Relaxed structures from a DFT study of interstitial Cl at the 30° Shockley partial in Ge (Fd-3m)

They can include metastable forms and reference structures, such as a clean host or a free molecule. Learned potentials proposed many of the starting structures, and made any amorphous part.

The defect in the perfect supercell (ClGe576, net moment 1 μB), relaxed in r2SCAN:
577
Lattice="20.8635 -19.6703 0 20.8635 19.6703 0 0 0 16.0607" pbc="T T T"
Ge 20.867 -17.203 0.002
Ge 23.184 -16.389 0.003
Ge 16.229 -13.91 0.004
Ge 23.183 -13.93 0.002
Ge 18.55 -13.099 0.002
Ge 25.5 -13.115 0.002
Ge 25.5 -10.655 0.002
Ge 11.587 -10.644 0.001
Ge 18.547 -10.644 0.002
Ge 13.906 -9.829 0.001
Ge 20.867 -9.83 0
Ge 27.819 -9.839 0.001
Ge 13.906 -7.373 0.001
Ge 20.866 -7.375 0
Ge 27.815 -7.374 0.001
Ge 9.266 -6.555 0
Ge 16.226 -6.557 0.001
Ge 23.183 -6.553 0
Ge 30.133 -6.55 0.02
Ge 9.267 -4.099 0.001
Ge 16.227 -4.102 0
Ge 23.182 -4.096 0
Ge 30.125 -4.083 -0.002
Ge 4.628 -3.28 -0.001
Ge 11.586 -3.284 0.001
Ge 18.546 -3.286 0.001
Ge 25.499 -3.274 0.001
Ge 4.63 -0.823 0
Ge 11.588 -0.828 0.001
Ge 18.548 -0.831 0.001
Ge 25.501 -0.815 0.001
Ge 39.417 -0.805 0.003
Ge 0.006 0.005 0.006
Ge 6.948 -0.009 0.001
Ge 13.907 -0.014 0.001
Ge 20.864 -0.004 0
Ge 27.817 0.01 0.003
Ge 34.766 0.054 0.008
Ge 6.946 2.446 0.001
Ge 13.909 2.441 0.002
Ge 20.864 2.454 0.001
Ge 27.817 2.469 0.002
Ge 34.77 2.503 0.011
Ge 16.232 3.247 0.002
Ge 9.266 3.255 0.002
Ge 23.181 3.278 0
Ge 30.13 3.301 0.004
Ge 37.096 3.307 0.003
Ge 9.262 5.708 0.003
Ge 16.236 5.699 0.006
Ge 23.179 5.737 0.001
Ge 30.13 5.755 0.001
Ge 11.582 6.512 0.003
Ge 18.545 6.544 0.002
Ge 25.496 6.56 0.001
Ge 32.45 6.571 0.001
Ge 11.583 8.963 0.009
Ge 18.543 9.003 0.002
Ge 25.494 9.018 0
Ge 20.857 9.833 0
Ge 27.811 9.842 0.001
Ge 20.852 12.293 -0.001
Ge 27.81 12.298 0.001
Ge 23.17 13.113 -0.001
Ge 23.174 15.572 0
Ge 18.541 16.395 0.004
Ge 32.394 -3.159 0.08
Ge 32.416 -0.712 0.06
Ge 13.95 9.633 0.072
Ge 13.95 12.046 0.106
Ge 19.704 -16.385 2.009
Ge 19.704 -13.927 2.009
Ge 26.657 -13.938 2.009
Ge 15.067 -13.097 2.011
Ge 22.023 -13.111 2.009
Ge 22.023 -10.653 2.008
Ge 28.974 -10.666 2.009
Ge 15.067 -10.643 2.01
Ge 10.426 -9.828 2.008
Ge 17.386 -9.829 2.009
Ge 24.34 -9.834 2.009
Ge 10.426 -7.372 2.008
Ge 17.386 -7.374 2.008
Ge 24.339 -7.375 2.009
Ge 31.288 -7.396 2.016
Ge 12.745 -6.556 2.008
Ge 19.706 -6.559 2.007
Ge 26.656 -6.553 2.01
Ge 33.602 -6.582 1.988
Ge 5.788 -4.096 2.007
Ge 12.747 -4.101 2.008
Ge 19.707 -4.104 2.007
Ge 26.652 -4.092 2.012
Ge 33.621 -4.105 1.986
Ge 8.107 -3.281 2.008
Ge 15.066 -3.285 2.008
Ge 22.023 -3.279 2.008
Ge 28.969 -3.272 2.011
Ge 35.931 -3.261 2.001
Ge 1.162 -0.817 2.012
Ge 8.108 -0.825 2.008
Ge 15.068 -0.83 2.008
Ge 22.024 -0.821 2.008
Ge 28.972 -0.806 2.014
Ge 35.927 -0.798 2.004
Ge 3.478 0 2.01
Ge 10.428 -0.012 2.009
Ge 17.388 -0.017 2.009
Ge 24.34 0.001 2.008
Ge 38.248 0.012 2.007
Ge 10.428 2.443 2.01
Ge 17.391 2.437 2.011
Ge 3.477 2.458 2.01
Ge 24.34 2.46 2.008
Ge 31.277 2.522 2.034
Ge 38.249 2.471 2.008
Ge 5.794 3.274 2.009
Ge 12.748 3.254 2.011
Ge 19.704 3.27 2.009
Ge 26.656 3.285 2.009
Ge 33.606 3.311 2.018
Ge 12.75 5.708 2.015
Ge 19.705 5.729 2.01
Ge 26.655 5.743 2.009
Ge 33.609 5.763 2.014
Ge 8.111 6.546 2.009
Ge 15.089 6.469 2.04
Ge 22.02 6.556 2.008
Ge 28.971 6.57 2.01
Ge 22.017 9.015 2.008
Ge 28.971 9.026 2.009
Ge 10.43 9.814 2.01
Ge 17.387 9.828 2.01
Ge 24.334 9.838 2.007
Ge 17.365 12.299 1.994
Ge 24.331 12.296 2.007
Ge 19.69 13.115 2.004
Ge 26.648 13.118 2.007
Ge 19.705 15.578 2.009
Ge 22.023 16.393 2.01
Ge 31.265 0.082 2.056
Ge 15.11 8.904 2.072
Ge 20.86 -19.668 4.016
Ge 20.861 -17.209 4.016
Ge 23.179 -16.392 4.016
Ge 16.224 -13.926 4.016
Ge 23.18 -13.934 4.016
Ge 18.543 -13.11 4.016
Ge 25.498 -13.116 4.016
Ge 18.544 -10.652 4.016
Ge 25.499 -10.657 4.016
Ge 11.585 -10.641 4.018
Ge 13.905 -9.828 4.017
Ge 20.863 -9.836 4.016
Ge 27.817 -9.839 4.016
Ge 13.906 -7.373 4.016
Ge 20.863 -7.379 4.016
Ge 27.815 -7.38 4.015
Ge 9.265 -6.553 4.015
Ge 16.225 -6.558 4.016
Ge 23.18 -6.557 4.016
Ge 30.132 -6.558 4.018
Ge 9.268 -4.098 4.015
Ge 16.226 -4.103 4.015
Ge 23.178 -4.099 4.018
Ge 30.138 -4.098 4.011
Ge 37.083 -4.093 4.011
Ge 4.633 -3.277 4.018
Ge 11.587 -3.284 4.015
Ge 18.546 -3.291 4.013
Ge 25.494 -3.277 4.019
Ge 32.46 -3.287 4.001
Ge 4.635 -0.82 4.018
Ge 11.589 -0.828 4.016
Ge 18.549 -0.837 4.013
Ge 25.494 -0.818 4.019
Ge 32.451 -0.816 4.012
Ge 39.404 -0.815 4.015
Ge 6.953 -0.003 4.017
Ge 13.908 -0.015 4.017
Ge 20.862 -0.005 4.015
Ge 27.809 0.005 4.02
Ge 34.767 0.011 4.015
Ge 13.911 2.44 4.018
Ge 6.953 2.455 4.017
Ge 20.865 2.453 4.015
Ge 27.813 2.466 4.019
Ge 34.767 2.471 4.016
Ge 16.238 3.235 4.029
Ge 9.272 3.27 4.016
Ge 23.18 3.279 4.014
Ge 30.121 3.316 4.036
Ge 37.087 3.286 4.016
Ge 9.272 5.728 4.016
Ge 16.245 5.683 4.041
Ge 23.18 5.738 4.015
Ge 30.125 5.767 4.027
Ge 11.592 6.541 4.017
Ge 18.547 6.549 4.018
Ge 25.495 6.562 4.015
Ge 32.447 6.575 4.02
Ge 11.593 9 4.018
Ge 18.548 9.012 4.018
Ge 25.494 9.02 4.015
Ge 13.912 9.817 4.016
Ge 20.863 9.835 4.018
Ge 27.809 9.848 4.013
Ge 13.907 12.285 4.007
Ge 20.852 12.295 4.014
Ge 27.808 12.303 4.014
Ge 16.22 13.116 4.011
Ge 23.171 13.116 4.015
Ge 23.179 15.574 4.018
Ge 18.539 16.395 4.014
Ge 19.701 -16.389 6.023
Ge 19.702 -13.931 6.023
Ge 26.658 -13.936 6.023
Ge 15.064 -13.107 6.023
Ge 22.021 -13.114 6.023
Ge 22.022 -10.656 6.023
Ge 28.977 -10.66 6.023
Ge 15.065 -10.65 6.023
Ge 10.424 -9.822 6.023
Ge 17.384 -9.834 6.023
Ge 24.34 -9.836 6.023
Ge 10.425 -7.368 6.023
Ge 17.384 -7.377 6.023
Ge 24.339 -7.378 6.023
Ge 31.295 -7.382 6.022
Ge 12.745 -6.555 6.023
Ge 19.703 -6.561 6.023
Ge 26.657 -6.558 6.023
Ge 33.612 -6.561 6.022
Ge 5.793 -4.095 6.023
Ge 12.747 -4.101 6.023
Ge 19.702 -4.105 6.023
Ge 26.66 -4.098 6.022
Ge 33.61 -4.096 6.021
Ge 8.111 -3.279 6.023
Ge 15.066 -3.287 6.023
Ge 22.016 -3.281 6.023
Ge 28.98 -3.278 6.022
Ge 35.927 -3.274 6.022
Ge 1.155 -0.818 6.023
Ge 8.113 -0.822 6.023
Ge 15.069 -0.833 6.023
Ge 22.018 -0.823 6.023
Ge 28.976 -0.817 6.023
Ge 35.926 -0.813 6.023
Ge 3.473 0.001 6.023
Ge 10.431 -0.007 6.023
Ge 17.394 -0.032 6.023
Ge 24.332 0.002 6.023
Ge 31.297 -0.003 6.023
Ge 38.245 0.005 6.023
Ge 17.401 2.416 6.024
Ge 3.475 2.458 6.023
Ge 10.432 2.45 6.023
Ge 24.336 2.461 6.023
Ge 31.292 2.464 6.023
Ge 38.246 2.464 6.023
Ge 5.793 3.276 6.023
Ge 12.751 3.264 6.023
Ge 19.707 3.271 6.023
Ge 26.651 3.285 6.023
Ge 33.608 3.29 6.023
Ge 12.753 5.721 6.023
Ge 19.708 5.731 6.024
Ge 26.653 5.745 6.023
Ge 33.608 5.748 6.023
Ge 15.071 6.537 6.023
Ge 8.113 6.551 6.023
Ge 22.023 6.556 6.023
Ge 28.961 6.589 6.024
Ge 15.069 9.001 6.023
Ge 22.023 9.015 6.024
Ge 28.965 9.04 6.023
Ge 10.432 9.828 6.023
Ge 17.383 9.832 6.023
Ge 24.338 9.839 6.023
Ge 17.377 12.293 6.023
Ge 24.33 12.297 6.023
Ge 19.695 13.116 6.023
Ge 26.649 13.118 6.023
Ge 19.696 15.576 6.023
Ge 22.016 16.394 6.023
Ge 20.86 -19.668 8.031
Ge 20.861 -17.209 8.03
Ge 23.179 -16.392 8.03
Ge 16.224 -13.926 8.03
Ge 23.18 -13.934 8.03
Ge 18.543 -13.11 8.03
Ge 25.498 -13.116 8.03
Ge 18.544 -10.652 8.03
Ge 25.499 -10.657 8.03
Ge 11.585 -10.641 8.028
Ge 13.905 -9.828 8.029
Ge 20.863 -9.836 8.03
Ge 27.817 -9.839 8.03
Ge 13.906 -7.373 8.03
Ge 20.863 -7.379 8.03
Ge 27.815 -7.38 8.03
Ge 9.265 -6.553 8.031
Ge 16.225 -6.558 8.03
Ge 23.18 -6.557 8.03
Ge 30.131 -6.559 8.027
Ge 9.268 -4.098 8.031
Ge 16.226 -4.103 8.031
Ge 23.178 -4.099 8.028
Ge 30.138 -4.098 8.034
Ge 37.083 -4.093 8.034
Ge 4.632 -3.277 8.029
Ge 11.587 -3.284 8.031
Ge 18.546 -3.291 8.033
Ge 25.494 -3.277 8.025
Ge 32.459 -3.286 8.04
Ge 4.635 -0.82 8.029
Ge 11.589 -0.828 8.03
Ge 18.549 -0.837 8.034
Ge 25.494 -0.818 8.027
Ge 32.451 -0.816 8.034
Ge 39.404 -0.815 8.032
Ge 6.953 -0.003 8.029
Ge 13.909 -0.015 8.03
Ge 20.862 -0.005 8.031
Ge 27.81 0.005 8.026
Ge 34.767 0.011 8.031
Ge 13.911 2.44 8.028
Ge 6.953 2.455 8.029
Ge 20.865 2.453 8.031
Ge 27.813 2.466 8.027
Ge 34.767 2.471 8.03
Ge 16.237 3.236 8.018
Ge 9.271 3.27 8.03
Ge 23.18 3.279 8.031
Ge 30.121 3.314 8.011
Ge 37.087 3.286 8.03
Ge 9.272 5.728 8.03
Ge 16.245 5.685 8.007
Ge 23.18 5.737 8.032
Ge 30.125 5.766 8.019
Ge 11.592 6.541 8.029
Ge 18.546 6.55 8.029
Ge 25.495 6.562 8.031
Ge 32.447 6.575 8.026
Ge 11.593 9 8.028
Ge 18.547 9.013 8.029
Ge 25.495 9.02 8.032
Ge 13.911 9.816 8.03
Ge 20.862 9.835 8.029
Ge 27.809 9.848 8.034
Ge 13.907 12.285 8.036
Ge 20.851 12.296 8.033
Ge 27.808 12.303 8.032
Ge 16.22 13.116 8.035
Ge 23.171 13.116 8.032
Ge 23.178 15.574 8.029
Ge 18.539 16.395 8.033
Ge 19.704 -16.385 10.038
Ge 19.704 -13.927 10.038
Ge 26.657 -13.938 10.037
Ge 15.067 -13.098 10.035
Ge 22.022 -13.111 10.037
Ge 22.023 -10.653 10.037
Ge 28.974 -10.666 10.037
Ge 15.067 -10.643 10.036
Ge 10.426 -9.828 10.038
Ge 17.386 -9.829 10.037
Ge 24.34 -9.834 10.037
Ge 10.426 -7.372 10.038
Ge 17.386 -7.374 10.038
Ge 24.339 -7.375 10.037
Ge 31.287 -7.397 10.029
Ge 12.745 -6.556 10.038
Ge 19.706 -6.559 10.039
Ge 26.656 -6.554 10.036
Ge 5.787 -4.096 10.039
Ge 12.747 -4.101 10.038
Ge 19.707 -4.104 10.039
Ge 26.652 -4.093 10.033
Ge 8.107 -3.281 10.038
Ge 15.066 -3.286 10.038
Ge 22.023 -3.279 10.037
Ge 28.969 -3.272 10.034
Ge 35.93 -3.261 10.043
Ge 1.162 -0.817 10.034
Ge 8.108 -0.825 10.038
Ge 15.068 -0.83 10.038
Ge 22.024 -0.822 10.038
Ge 28.972 -0.806 10.032
Ge 35.927 -0.798 10.042
Ge 3.478 0 10.036
Ge 10.428 -0.012 10.037
Ge 17.388 -0.017 10.038
Ge 24.34 0.001 10.037
Ge 38.248 0.012 10.04
Ge 31.266 0.079 9.993
Ge 10.428 2.443 10.036
Ge 17.391 2.437 10.035
Ge 3.477 2.458 10.036
Ge 24.34 2.46 10.038
Ge 31.278 2.519 10.013
Ge 38.249 2.471 10.039
Ge 5.794 3.274 10.037
Ge 12.748 3.255 10.035
Ge 19.704 3.27 10.037
Ge 26.656 3.285 10.037
Ge 33.606 3.311 10.028
Ge 12.75 5.708 10.032
Ge 19.705 5.729 10.036
Ge 26.656 5.743 10.037
Ge 33.609 5.762 10.033
Ge 8.111 6.546 10.037
Ge 15.088 6.471 10.008
Ge 22.02 6.556 10.038
Ge 28.971 6.57 10.036
Ge 15.108 8.907 9.976
Ge 22.017 9.015 10.039
Ge 28.971 9.026 10.038
Ge 10.43 9.814 10.036
Ge 17.387 9.83 10.037
Ge 24.334 9.838 10.039
Ge 24.331 12.296 10.039
Ge 19.689 13.116 10.043
Ge 26.648 13.118 10.04
Ge 19.704 15.578 10.038
Ge 22.022 16.394 10.036
Ge 33.6 -6.581 10.053
Ge 33.621 -4.105 10.053
Ge 17.364 12.301 10.054
Ge 13.946 12.057 11.941
Ge 20.867 -17.203 12.044
Ge 23.184 -16.389 12.043
Ge 16.229 -13.911 12.043
Ge 23.183 -13.93 12.044
Ge 18.55 -13.099 12.045
Ge 25.5 -13.115 12.044
Ge 25.499 -10.655 12.044
Ge 11.587 -10.644 12.045
Ge 18.548 -10.644 12.045
Ge 13.906 -9.829 12.046
Ge 20.867 -9.83 12.046
Ge 27.818 -9.84 12.044
Ge 13.906 -7.373 12.046
Ge 20.866 -7.375 12.046
Ge 27.815 -7.375 12.044
Ge 9.266 -6.555 12.046
Ge 16.226 -6.557 12.046
Ge 23.183 -6.553 12.046
Ge 30.133 -6.552 12.025
Ge 9.267 -4.099 12.046
Ge 16.227 -4.102 12.046
Ge 23.183 -4.096 12.045
Ge 30.124 -4.085 12.045
Ge 4.628 -3.28 12.047
Ge 11.586 -3.284 12.046
Ge 18.546 -3.286 12.046
Ge 25.499 -3.274 12.044
Ge 32.395 -3.168 11.963
Ge 4.63 -0.823 12.046
Ge 11.588 -0.828 12.045
Ge 18.548 -0.831 12.046
Ge 25.501 -0.815 12.045
Ge 39.416 -0.805 12.043
Ge 32.417 -0.719 11.989
Ge 0.006 0.005 12.04
Ge 6.948 -0.009 12.046
Ge 13.907 -0.014 12.045
Ge 20.864 -0.004 12.046
Ge 27.817 0.01 12.043
Ge 34.766 0.053 12.039
Ge 6.947 2.446 12.045
Ge 13.909 2.441 12.044
Ge 20.864 2.454 12.045
Ge 27.817 2.469 12.044
Ge 34.769 2.502 12.035
Ge 16.232 3.247 12.044
Ge 9.266 3.256 12.044
Ge 23.181 3.278 12.045
Ge 30.131 3.301 12.042
Ge 37.096 3.307 12.043
Ge 9.262 5.709 12.043
Ge 16.236 5.698 12.039
Ge 23.179 5.737 12.046
Ge 30.13 5.756 12.045
Ge 11.582 6.513 12.043
Ge 18.545 6.544 12.044
Ge 25.496 6.56 12.046
Ge 32.45 6.571 12.045
Ge 11.583 8.964 12.037
Ge 18.543 9.004 12.044
Ge 25.494 9.018 12.046
Ge 13.948 9.642 11.976
Ge 20.857 9.833 12.046
Ge 27.811 9.842 12.046
Ge 20.851 12.293 12.047
Ge 27.81 12.298 12.046
Ge 23.17 13.113 12.047
Ge 23.174 15.572 12.046
Ge 18.539 16.395 12.043
Ge 37.075 -4.069 12.06
Ge 16.188 13.11 12.07
Ge 19.747 -16.334 14.054
Ge 26.642 -13.956 14.053
Ge 19.727 -13.889 14.053
Ge 15.067 -13.1 14.053
Ge 22.041 -13.089 14.053
Ge 28.943 -10.71 14.053
Ge 15.067 -10.645 14.054
Ge 22.034 -10.638 14.053
Ge 10.426 -9.828 14.053
Ge 17.387 -9.83 14.053
Ge 24.35 -9.825 14.053
Ge 31.183 -7.459 14.053
Ge 10.426 -7.372 14.053
Ge 17.386 -7.374 14.054
Ge 24.346 -7.369 14.053
Ge 33.601 -7.38 14.054
Ge 12.746 -6.556 14.053
Ge 19.706 -6.558 14.053
Ge 26.663 -6.548 14.053
Cl 34.356 -5.264 14.091
Ge 5.789 -4.098 14.054
Ge 12.747 -4.101 14.053
Ge 19.706 -4.101 14.053
Ge 26.659 -4.089 14.053
Ge 8.107 -3.282 14.054
Ge 15.066 -3.285 14.053
Ge 22.022 -3.279 14.053
Ge 28.971 -3.26 14.052
Ge 36.104 -2.985 14.054
Ge 33.615 -2.945 14.05
Ge 1.153 -0.821 14.053
Ge 8.108 -0.826 14.053
Ge 15.068 -0.829 14.053
Ge 22.024 -0.821 14.053
Ge 28.98 -0.799 14.053
Ge 36.038 -0.576 14.054
Ge 3.47 -0.005 14.054
Ge 10.427 -0.012 14.053
Ge 17.389 -0.017 14.053
Ge 24.341 0.002 14.053
Ge 31.295 0.034 14.054
Ge 38.352 0.129 14.054
Ge 10.427 2.443 14.053
Ge 17.391 2.437 14.053
Ge 3.468 2.451 14.053
Ge 24.341 2.461 14.053
Ge 31.288 2.487 14.053
Ge 38.3 2.558 14.054
Ge 5.785 3.261 14.053
Ge 12.748 3.254 14.053
Ge 19.705 3.27 14.053
Ge 26.657 3.284 14.053
Ge 33.61 3.301 14.053
Ge 12.749 5.708 14.053
Ge 19.704 5.729 14.053
Ge 26.656 5.742 14.053
Ge 33.611 5.756 14.054
Ge 8.095 6.512 14.053
Ge 15.078 6.499 14.053
Ge 22.02 6.555 14.053
Ge 28.971 6.57 14.053
Ge 15.081 8.945 14.053
Ge 22.017 9.014 14.054
Ge 28.971 9.026 14.053
Ge 10.393 9.752 14.053
Ge 17.381 9.815 14.054
Ge 24.334 9.836 14.053
Ge 17.373 12.277 14.054
Ge 24.332 12.294 14.053
Ge 19.689 13.114 14.054
Ge 26.65 13.115 14.054
Ge 19.693 15.575 14.054
Ge 22.012 16.391 14.053
Ge 37.078 -4.07 16.047
Ge 16.189 13.107 16.039
